Relaxed point defects in Co (P4132)

Each is one defect in a periodic cell, named by the atoms that it adds and removes. Nearby atoms may have rearranged, and its site needn't be the most stable one. Unless it was free, the lattice is the bulk crystal's, which may come from another functional.

Si in place of one Co atom (Co79Si, net moment 143.4 μB), relaxed in r2SCAN:
80
Lattice="6.0203 -6.0203 -6.0203 6.0203 6.0203 -6.0203 6.0203 6.0203 6.0203" pbc="T T T"
Co 10.818 -0.294 -9.826
Co 12.798 1.202 -9.333
Co 8.701 -0.33 -8.693
Co 9.785 1.82 -8.716
Co 13.862 3.323 -8.281
Co 7.871 1.171 -7.186
Co 11.74 2.266 -7.216
Co 10.244 0.305 -6.773
Co 9.37 2.679 -6.351
Co 8.286 -1.196 -6.324
Co 8.238 4.795 -6.315
Co 14.268 4.812 -6.328
Co 6.367 0.336 -5.677
Co 11.29 4.221 -5.716
Co 7.222 -3.315 -5.263
Co 13.246 2.712 -5.27
Co 7.236 2.693 -5.244
Co 4.86 -4.153 -4.854
Co 4.857 1.846 -4.853
Co 10.877 1.849 -4.85
Co 8.734 0.749 -4.818
Co 8.726 6.779 -4.82
Co 14.737 6.797 -4.806
Co 9.345 -2.259 -4.201
Co 7.197 -1.17 -4.177
Co 9.347 3.763 -4.201
Co 15.366 3.781 -4.224
Co 7.189 4.857 -4.153
Co 13.213 4.855 -4.172
Co 4.816 -0.31 -3.78
Co 10.834 -0.307 -3.793
Co 10.845 5.719 -3.756
Co 5.688 -2.666 -3.338
Co 6.772 1.193 -3.314
Co 12.819 1.214 -3.327
Co 5.68 3.345 -3.344
Co 11.711 3.349 -3.342
Co 12.792 7.224 -3.309
Co 2.679 -0.342 -2.676
Co 8.702 -0.336 -2.666
Co 3.749 1.814 -2.703
Co 9.802 1.797 -2.698
Co 8.705 5.687 -2.667
Co 9.782 7.84 -2.698
Co 7.836 3.318 -2.273
Co 13.862 3.325 -2.258
Co 13.839 9.344 -2.241
Co 4.175 -1.838 -1.839
Co 6.319 -0.739 -1.808
Co 4.183 4.182 -1.847
Co 10.203 4.173 -1.839
Co 6.326 5.279 -1.816
Co 12.347 5.269 -1.8
Co 1.869 1.167 -1.164
Co 7.869 1.168 -1.165
Co 5.711 2.24 -1.207
Co 11.748 2.216 -1.225
Co 7.865 7.196 -1.17
Co 11.736 8.248 -1.209
Co 4.205 0.303 -0.739
Co 10.198 0.288 -0.693
Co 10.234 6.319 -0.742
Co 3.355 2.683 -0.334
Co 9.368 2.677 -0.342
Co 8.264 4.815 -0.309
Co 9.377 8.701 -0.337
Si 0.341 0.339 0.338
Co 6.358 0.344 0.345
Co 5.281 4.212 0.297
Co 11.302 4.205 0.302
Co 6.366 6.366 0.335
Co 11.35 10.196 0.288
Co 7.215 2.708 0.748
Co 4.852 1.844 1.175
Co 8.729 6.769 1.192
Co 9.339 3.747 1.814
Co 7.19 4.856 1.846
Co 5.686 3.355 2.679
Co 4.195 4.194 4.193
Co 6.31 5.328 4.175
